Relaxed structures from a DFT study of Mg on Si's site at the Frank partial of interstitial type in Si (Fd-3m)

They can include metastable forms and reference structures, such as a clean host or a free molecule. Learned potentials proposed many of the starting structures, and made any amorphous part.

The defect in the dipole's cell (MgSi623, charge +2), relaxed in r2SCAN:
624
Lattice="20.0514 -20.3168 -0.0005 20.2121 20.3168 -0.0013 0 0 15.3992" pbc="T T T"
Si 25.354 -12.404 0.018
Si 25.365 -10.061 0.048
Si 18.647 -9.76 0.018
Si 14.12 -9.159 0.007
Si 20.896 -9.011 0.034
Si 14.143 -6.767 0.043
Si 27.83 2.927 0.025
Si 25.562 6.804 0.031
Si 18.801 9.014 0.033
Si 25.579 9.195 -0.001
Si 21.047 9.769 0.012
Si 14.33 12.387 0.022
Si 27.655 -9.547 0.084
Si 27.652 -7.169 0.089
Si 20.927 -6.659 0.066
Si 29.938 -6.664 0.066
Si 23.206 -5.972 0.081
Si 16.378 -5.897 0.063
Si 29.945 -4.305 0.094
Si 23.264 -3.592 0.111
Si 16.397 -3.517 0.11
Si 25.551 -2.877 0.128
Si 11.808 -2.814 0.118
Si 18.678 -2.738 0.115
Si 25.439 -0.435 0.135
Si 21.052 2.749 0.11
Si 23.329 3.534 0.097
Si 16.462 3.595 0.127
Si 23.334 5.916 0.053
Si 16.501 5.971 0.09
Si 9.775 6.547 0.123
Si 18.78 6.662 0.067
Si 12.047 7.118 0.107
Si 12.039 9.499 0.087
Si 14.325 10.04 0.053
Si 18.736 -0.366 0.179
Si 21.018 0.376 0.171
Si 27.574 0.507 0.236
Si 14.174 2.885 0.158
Si 9.76 4.148 0.173
Si 14.188 0.466 0.27
Si 11.924 -0.3 0.422
Si 8.293 -1.34 1.472
Si 6.005 -1.135 1.599
Si 31.186 1.309 1.593
Si 5.951 1.128 1.665
Si 33.509 1.13 1.704
Si 3.839 1.957 1.747
Si 22.065 18.35 1.74
Si 19.725 -19.148 1.767
Si 6.381 -4.761 1.842
Si 8.503 -3.635 1.841
Si 35.725 -1.939 1.797
Si 33.578 -1.131 1.768
Si 37.787 1.975 1.753
Si 31.137 3.653 1.844
Si 33.276 4.78 1.849
Si 22.121 16.009 1.839
Si 19.914 19.157 1.765
Si 24.111 -16.058 1.878
Si 17.547 -15.999 1.852
Si 19.744 -15.205 1.866
Si 26.437 -13.255 1.944
Si 13.068 -13.203 1.877
Si 19.745 -12.874 1.903
Si 15.256 -12.231 1.896
Si 21.981 -12.149 1.921
Si 15.275 -9.871 1.929
Si 10.811 -9.562 1.894
Si 17.505 -9.015 1.946
Si 10.861 -7.183 1.89
Si 33.311 -4.742 1.907
Si 35.604 -4.254 1.88
Mg 28.917 -0.816 1.907
Si 6.36 4.735 1.903
Si 28.84 7.235 1.888
Si 22.196 9.032 1.939
Si 28.887 9.613 1.892
Si 24.42 9.899 1.92
Si 17.702 12.146 1.919
Si 24.428 12.255 1.886
Si 19.936 12.88 1.896
Si 13.246 13.242 1.948
Si 26.611 13.23 1.867
Si 19.926 15.212 1.859
Si 28.737 -10.455 2.017
Si 22.005 -9.815 1.956
Si 24.28 -9.198 1.975
Si 30.997 -7.531 2.02
Si 24.307 -6.838 1.998
Si 17.53 -6.653 1.983
Si 26.584 -6.231 2.012
Si 12.986 -6.027 1.97
Si 19.795 -5.878 1.997
Si 26.685 -3.837 2.019
Si 12.978 -3.593 2.033
Si 19.838 -3.513 2.033
Si 29.01 -3.371 2.036
Si 22.133 -2.783 2.042
Si 15.241 -2.737 2.042
Si 24.501 2.753 2.026
Si 19.897 3.525 2.031
Si 26.751 3.635 2.014
Si 19.923 5.889 1.994
Si 26.723 6.07 1.964
Si 13.112 6.191 2.037
Si 22.183 6.67 1.974
Si 15.393 6.815 2.012
Si 8.696 7.481 2.033
Si 15.411 9.178 1.98
Si 17.687 9.81 1.955
Si 10.961 10.41 2.017
Si 22.186 -0.407 2.106
Si 17.591 0.418 2.109
Si 24.478 0.351 2.126
Si 17.608 2.793 2.054
Si 10.795 3.146 2.132
Si 13.078 3.786 2.074
Si 15.321 -0.344 2.167
Si 10.881 0.71 2.422
Si 8.825 -0.074 3.335
Si 5.021 -1.921 3.546
Si 7.152 1.592 3.584
Si 34.613 1.941 3.582
Si 20.743 -18.342 3.693
Si 32.334 -1.567 3.694
Si 2.862 -1.157 3.653
Si 36.803 -1.147 3.683
Si 30.662 0.237 3.65
Si 2.832 1.157 3.673
Si 36.772 1.17 3.664
Si 18.895 18.35 3.69
Si 20.821 -16 3.786
Si 23.041 -15.264 3.806
Si 16.452 -15.228 3.779
Si 16.426 -12.903 3.816
Si 23.072 -12.949 3.844
Si 18.64 -12.095 3.831
Si 11.962 -10.21 3.823
Si 9.712 -6.533 3.805
Si 5.176 -4.212 3.757
Si 9.732 -4.143 3.789
Si 32.232 -3.891 3.842
Si 7.439 3.879 3.825
Si 29.994 4.236 3.812
Si 34.488 4.237 3.766
Si 29.996 6.611 3.812
Si 32.131 7.745 3.808
Si 25.58 9.197 3.848
Si 27.74 10.264 3.818
Si 21.049 12.11 3.824
Si 27.786 12.628 3.796
Si 16.61 12.948 3.84
Si 23.259 12.926 3.806
Si 23.218 15.247 3.768
Si 16.63 15.264 3.802
Si 18.847 16.006 3.779
Si 25.355 -12.4 3.87
Si 25.368 -10.056 3.9
Si 18.654 -9.752 3.868
Si 27.657 -9.537 3.938
Si 14.125 -9.154 3.857
Si 20.905 -9.003 3.884
Si 27.651 -7.155 3.943
Si 14.145 -6.764 3.892
Si 20.943 -6.648 3.916
Si 23.229 -5.962 3.927
Si 16.381 -5.894 3.912
Si 23.306 -3.578 3.95
Si 23.337 3.533 3.939
Si 23.337 5.915 3.901
Si 16.501 5.971 3.939
Si 18.78 6.663 3.916
Si 25.564 6.806 3.883
Si 18.8 9.014 3.882
Si 12.038 9.5 3.942
Si 21.047 9.769 3.86
Si 14.323 10.04 3.903
Si 14.33 12.386 3.872
Si 29.929 -6.624 3.979
Si 29.936 -4.249 4.003
Si 16.4 -3.516 3.958
Si 25.625 -2.9 3.951
Si 11.807 -2.814 3.967
Si 18.683 -2.737 3.961
Si 25.811 -0.475 3.99
Si 18.743 -0.366 4.022
Si 21.028 0.377 4.01
Si 21.059 2.749 3.956
Si 14.174 2.885 4.007
Si 27.958 2.926 3.976
Si 16.462 3.596 3.976
Si 9.758 4.149 4.023
Si 9.774 6.548 3.974
Si 12.045 7.12 3.959
Si 14.187 0.466 4.119
Si 11.922 -0.3 4.272
Si 28.208 0.458 4.329
Si 8.29 -1.34 5.322
Si 6.001 -1.135 5.448
Si 33.681 -1.12 5.542
Si 5.946 1.128 5.515
Si 33.731 1.146 5.527
Si 31.474 1.465 5.496
Si 19.725 -19.146 5.614
Si 35.799 -1.954 5.603
Si 3.834 1.957 5.597
Si 37.788 1.98 5.6
Si 22.064 18.353 5.587
Si 19.911 19.159 5.609
Si 24.111 -16.059 5.728
Si 17.548 -15.994 5.699
Si 19.746 -15.202 5.714
Si 13.093 -13.173 5.734
Si 15.275 -12.213 5.748
Si 10.812 -9.561 5.747
Si 10.862 -7.183 5.741
Si 6.38 -4.76 5.691
Si 35.619 -4.26 5.729
Si 8.502 -3.634 5.69
Si 31.204 3.749 5.736
Si 33.329 4.823 5.714
Si 28.84 7.242 5.747
Si 28.887 9.618 5.746
Si 24.427 12.255 5.735
Si 19.936 12.881 5.744
Si 26.61 13.231 5.716
Si 19.926 15.213 5.706
Si 22.12 16.012 5.686
Si 26.438 -13.255 5.795
Si 19.75 -12.869 5.752
Si 21.986 -12.142 5.771
Si 15.284 -9.858 5.78
Si 22.013 -9.806 5.806
Si 24.29 -9.182 5.826
Si 17.512 -9.007 5.796
Si 17.536 -6.646 5.832
Si 12.986 -6.027 5.82
Si 19.801 -5.872 5.843
Si 33.324 -4.743 5.761
Si 6.359 4.736 5.754
Si 19.923 5.889 5.841
Si 26.722 6.083 5.816
Si 22.183 6.669 5.821
Si 22.197 9.032 5.787
Si 15.411 9.179 5.829
Si 17.686 9.811 5.803
Si 24.42 9.899 5.769
Si 17.702 12.147 5.767
Si 13.251 13.243 5.797
Si 28.739 -10.452 5.868
Si 31.004 -7.535 5.886
Si 24.32 -6.816 5.854
Si 26.603 -6.207 5.874
Si 26.653 -3.796 5.904
Si 12.978 -3.593 5.881
Si 19.849 -3.508 5.875
Si 22.15 -2.782 5.876
Si 15.242 -2.738 5.889
Si 22.242 -0.406 5.898
Si 24.567 0.35 5.906
Si 17.61 2.793 5.9
Si 24.51 2.754 5.861
Si 19.899 3.525 5.875
Si 26.744 3.653 5.878
Si 13.075 3.786 5.922
Si 13.111 6.191 5.887
Si 15.392 6.815 5.86
Si 8.695 7.484 5.884
Si 10.963 10.408 5.876
Si 28.929 -3.158 5.955
Si 15.322 -0.345 6.013
Si 17.593 0.417 5.95
Si 10.793 3.146 5.982
Si 10.876 0.71 6.272
Si 28.881 -0.701 6.35
Si 8.819 -0.073 7.186
Si 30.897 0.1 7.283
Si 5.018 -1.92 7.396
Si 7.144 1.591 7.435
Si 20.74 -18.342 7.545
Si 32.55 -1.581 7.499
Si 2.859 -1.157 7.504
Si 36.809 -1.147 7.529
Si 2.829 1.158 7.524
Si 36.817 1.169 7.536
Si 34.675 1.949 7.471
Si 18.9 18.35 7.54
Si 20.82 -15.999 7.635
Si 16.47 -15.221 7.635
Si 5.176 -4.21 7.606
Si 9.73 -4.142 7.639
Si 34.515 4.244 7.63
Si 27.784 12.631 7.648
Si 23.218 15.251 7.616
Si 18.854 16.006 7.63
Si 23.041 -15.262 7.655
Si 16.434 -12.899 7.67
Si 23.074 -12.947 7.693
Si 25.357 -12.394 7.719
Si 18.646 -12.093 7.683
Si 11.96 -10.215 7.675
Si 25.374 -10.049 7.75
Si 18.654 -9.752 7.718
Si 14.123 -9.156 7.707
Si 20.903 -9.005 7.734
Si 14.145 -6.765 7.741
Si 9.711 -6.532 7.655
Si 32.254 -3.875 7.683
Si 7.438 3.878 7.675
Si 29.959 4.21 7.67
Si 23.337 5.912 7.745
Si 29.983 6.595 7.67
Si 25.561 6.809 7.734
Si 32.125 7.738 7.66
Si 18.8 9.015 7.729
Si 25.577 9.2 7.699
Si 21.046 9.771 7.707
Si 27.738 10.268 7.67
Si 21.048 12.112 7.672
Si 14.335 12.386 7.721
Si 16.614 12.947 7.692
Si 23.257 12.93 7.653
Si 16.638 15.263 7.655
Si 27.662 -9.527 7.789
Si 27.66 -7.143 7.799
Si 20.934 -6.653 7.767
Si 29.927 -6.569 7.811
Si 23.214 -5.968 7.781
Si 16.382 -5.894 7.76
Si 23.266 -3.59 7.812
Si 16.402 -3.515 7.804
Si 25.553 -2.884 7.832
Si 11.807 -2.814 7.816
Si 18.686 -2.737 7.803
Si 21.056 0.375 7.826
Si 21.059 2.748 7.798
Si 27.903 2.854 7.814
Si 23.336 3.526 7.782
Si 16.459 3.595 7.82
Si 16.5 5.97 7.785
Si 9.775 6.548 7.824
Si 18.778 6.664 7.761
Si 12.046 7.119 7.811
Si 12.041 9.499 7.795
Si 14.325 10.04 7.753
Si 29.941 -4.165 7.857
Si 25.556 -0.459 7.933
Si 18.759 -0.366 7.851
Si 14.173 2.882 7.853
Si 9.757 4.149 7.873
Si 14.183 0.464 7.962
Si 11.92 -0.301 8.118
Si 27.798 0.325 8.146
Si 8.284 -1.339 9.173
Si 5.995 -1.135 9.301
Si 31.396 1.372 9.25
Si 33.74 -1.109 9.425
Si 5.939 1.128 9.368
Si 33.677 1.154 9.364
Si 22.064 18.351 9.44
Si 19.739 -19.147 9.478
Si 6.379 -4.757 9.542
Si 8.501 -3.633 9.541
Si 35.842 -1.953 9.471
Si 3.826 1.956 9.452
Si 37.808 1.98 9.472
Si 22.124 16.01 9.538
Si 19.912 19.158 9.464
Si 24.109 -16.06 9.578
Si 17.557 -15.994 9.555
Si 19.752 -15.202 9.568
Si 26.438 -13.253 9.643
Si 13.084 -13.193 9.582
Si 19.752 -12.87 9.604
Si 15.267 -12.224 9.597
Si 21.987 -12.143 9.621
Si 15.278 -9.867 9.63
Si 10.81 -9.562 9.597
Si 17.506 -9.014 9.646
Si 10.861 -7.183 9.59
Si 33.327 -4.742 9.606
Si 35.624 -4.257 9.578
Si 31.19 3.676 9.561
Si 6.358 4.737 9.603
Si 33.309 4.797 9.56
Si 28.831 7.239 9.598
Si 22.193 9.034 9.633
Si 28.885 9.616 9.596
Si 24.413 9.91 9.613
Si 17.707 12.144 9.617
Si 24.423 12.264 9.582
Si 19.939 12.88 9.595
Si 13.255 13.246 9.645
Si 26.608 13.235 9.566
Si 19.931 15.212 9.558
Si 28.74 -10.449 9.717
Si 22.011 -9.807 9.656
Si 24.288 -9.183 9.676
Si 31.001 -7.503 9.724
Si 24.312 -6.819 9.704
Si 17.527 -6.652 9.682
Si 26.594 -6.205 9.725
Si 12.986 -6.028 9.669
Si 19.79 -5.88 9.694
Si 12.978 -3.593 9.73
Si 19.826 -3.516 9.729
Si 22.114 -2.787 9.737
Si 15.242 -2.738 9.736
Si 17.605 2.792 9.744
Si 24.473 2.755 9.723
Si 19.891 3.525 9.717
Si 26.726 3.629 9.72
Si 19.919 5.889 9.687
Si 26.714 6.069 9.662
Si 13.115 6.183 9.734
Si 22.177 6.671 9.664
Si 15.395 6.812 9.709
Si 8.696 7.485 9.733
Si 15.415 9.176 9.677
Si 17.689 9.808 9.653
Si 10.96 10.429 9.716
Si 26.63 -3.796 9.754
Si 28.908 -3.153 9.815
Si 22.139 -0.41 9.785
Si 17.59 0.417 9.782
Si 24.401 0.356 9.82
Si 10.795 3.143 9.83
Si 13.079 3.781 9.771
Si 15.321 -0.345 9.852
Si 28.818 -0.71 10.116
Si 10.881 0.708 10.121
Si 8.824 -0.073 11.034
Si 30.842 0.08 11.09
Si 5.011 -1.92 11.25
Si 32.518 -1.586 11.328
Si 7.15 1.591 11.281
Si 34.632 1.938 11.317
Si 20.735 -18.345 11.414
Si 2.85 -1.158 11.362
Si 36.826 -1.146 11.399
Si 2.824 1.156 11.384
Si 36.786 1.169 11.385
Si 18.911 18.35 11.402
Si 20.821 -16.001 11.49
Si 23.041 -15.263 11.507
Si 16.461 -15.228 11.485
Si 16.428 -12.905 11.519
Si 23.073 -12.948 11.544
Si 18.641 -12.098 11.532
Si 11.958 -10.222 11.523
Si 9.711 -6.531 11.504
Si 5.175 -4.21 11.459
Si 9.732 -4.141 11.488
Si 32.248 -3.883 11.526
Si 7.439 3.878 11.523
Si 29.955 4.183 11.498
Si 34.503 4.235 11.479
Si 29.985 6.576 11.509
Si 32.121 7.73 11.506
Si 25.57 9.212 11.538
Si 27.735 10.271 11.517
Si 21.048 12.11 11.525
Si 27.784 12.634 11.496
Si 16.618 12.944 11.54
Si 23.258 12.928 11.508
Si 23.217 15.249 11.471
Si 16.642 15.26 11.502
Si 18.856 16.006 11.48
Si 25.356 -12.396 11.568
Si 25.372 -10.051 11.599
Si 18.649 -9.757 11.568
Si 27.661 -9.53 11.637
Si 14.12 -9.16 11.556
Si 20.898 -9.01 11.584
Si 27.655 -7.144 11.646
Si 14.141 -6.769 11.591
Si 20.926 -6.659 11.617
Si 23.205 -5.973 11.631
Si 16.375 -5.899 11.611
Si 21.032 2.751 11.648
Si 23.302 3.543 11.631
Si 23.322 5.924 11.594
Si 16.502 5.969 11.637
Si 18.781 6.661 11.614
Si 25.543 6.828 11.565
Si 18.801 9.013 11.581
Si 12.044 9.491 11.627
Si 21.048 9.768 11.56
Si 14.328 10.036 11.599
Si 14.339 12.382 11.566
Si 29.923 -6.568 11.66
Si 29.931 -4.16 11.713
Si 23.248 -3.597 11.662
Si 16.392 -3.52 11.657
Si 25.532 -2.889 11.683
Si 11.81 -2.814 11.666
Si 18.669 -2.74 11.658
Si 18.703 -0.368 11.707
Si 20.964 0.378 11.687
Si 27.886 2.843 11.653
Si 14.176 2.883 11.705
Si 16.464 3.593 11.673
Si 9.759 4.147 11.721
Si 9.776 6.545 11.671
Si 12.048 7.113 11.651
Si 25.512 -0.463 11.776
Si 14.194 0.464 11.814
Si 27.772 0.303 11.945
Si 11.928 -0.3 11.968
Si 8.291 -1.34 13.02
Si 6.003 -1.136 13.148
Si 31.34 1.35 13.087
Si 5.952 1.128 13.216
Si 33.628 1.142 13.213
Si 19.703 -19.148 13.337
Si 35.81 -1.954 13.319
Si 33.698 -1.123 13.271
Si 3.84 1.956 13.299
Si 37.759 1.972 13.337
Si 22.054 18.352 13.302
Si 19.898 19.157 13.335
Si 24.111 -16.059 13.428
Si 17.546 -15.999 13.407
Si 19.744 -15.206 13.418
Si 13.078 -13.201 13.429
Si 15.261 -12.229 13.446
Si 10.809 -9.562 13.443
Si 10.861 -7.184 13.439
Si 6.381 -4.759 13.392
Si 33.332 -4.752 13.446
Si 35.624 -4.261 13.423
Si 8.503 -3.634 13.39
Si 31.176 3.661 13.4
Si 33.298 4.787 13.407
Si 28.831 7.237 13.433
Si 28.885 9.614 13.439
Si 24.427 12.256 13.436
Si 19.936 12.88 13.448
Si 26.609 13.232 13.417
Si 19.926 15.213 13.412
Si 22.119 16.011 13.391
Si 26.437 -13.257 13.492
Si 19.745 -12.874 13.454
Si 21.982 -12.147 13.471
Si 15.275 -9.871 13.479
Si 22.006 -9.811 13.506
Si 24.283 -9.189 13.525
Si 17.502 -9.017 13.496
Si 31.011 -7.556 13.542
Si 17.523 -6.656 13.532
Si 12.985 -6.028 13.52
Si 19.784 -5.884 13.545
Si 26.683 3.687 13.517
Si 6.36 4.734 13.452
Si 19.921 5.889 13.544
Si 26.697 6.102 13.483
Si 22.18 6.67 13.524
Si 22.195 9.032 13.489
Si 15.413 9.178 13.528
Si 17.688 9.81 13.505
Si 24.419 9.899 13.469
Si 10.966 10.393 13.549
Si 17.703 12.147 13.471
Si 13.256 13.234 13.487
Si 28.739 -10.458 13.562
Si 24.307 -6.825 13.553
Si 26.588 -6.215 13.573
Si 26.618 -3.806 13.597
Si 12.977 -3.594 13.582
Si 19.821 -3.521 13.581
Si 22.106 -2.79 13.59
Si 15.24 -2.738 13.591
Si 22.082 -0.412 13.61
Si 24.315 0.361 13.625
Si 17.606 2.793 13.603
Si 24.448 2.762 13.556
Si 19.893 3.525 13.581
Si 13.079 3.785 13.621
Si 13.114 6.19 13.584
Si 15.395 6.814 13.56
Si 8.696 7.479 13.581
Si 28.891 -3.162 13.674
Si 15.32 -0.345 13.717
Si 17.588 0.417 13.658
Si 10.796 3.144 13.68
Si 28.742 -0.69 13.961
Si 10.884 0.708 13.97
Si 8.827 -0.075 14.883
Si 30.787 0.046 14.94
Si 5.023 -1.922 15.097
Si 7.155 1.591 15.133
Si 20.745 -18.344 15.248
Si 32.474 -1.608 15.179
Si 2.865 -1.158 15.207
Si 2.834 1.157 15.225
Si 34.542 1.918 15.196
Si 20.82 -16.001 15.337
Si 16.448 -15.236 15.335
Si 5.176 -4.212 15.308
Si 9.732 -4.143 15.338
Si 36.762 -1.152 15.269
Si 36.719 1.165 15.252
Si 29.94 4.194 15.327
Si 34.486 4.223 15.329
Si 29.982 6.584 15.35
Si 27.786 12.629 15.345
Si 23.218 15.247 15.319
Si 18.846 16.007 15.333
Si 18.866 18.353 15.264
Si 23.041 -15.265 15.355
Si 23.07 -12.951 15.393
Si 16.42 -12.911 15.369
Si 18.635 -12.102 15.382
Si 11.958 -10.219 15.371
Si 9.711 -6.533 15.354
Si 32.241 -3.914 15.36
Si 7.441 3.879 15.374
Si 32.118 7.734 15.351
Si 27.739 10.264 15.366
Si 21.049 12.11 15.375
Si 16.61 12.949 15.394
Si 23.259 12.926 15.357
Si 16.629 15.266 15.358
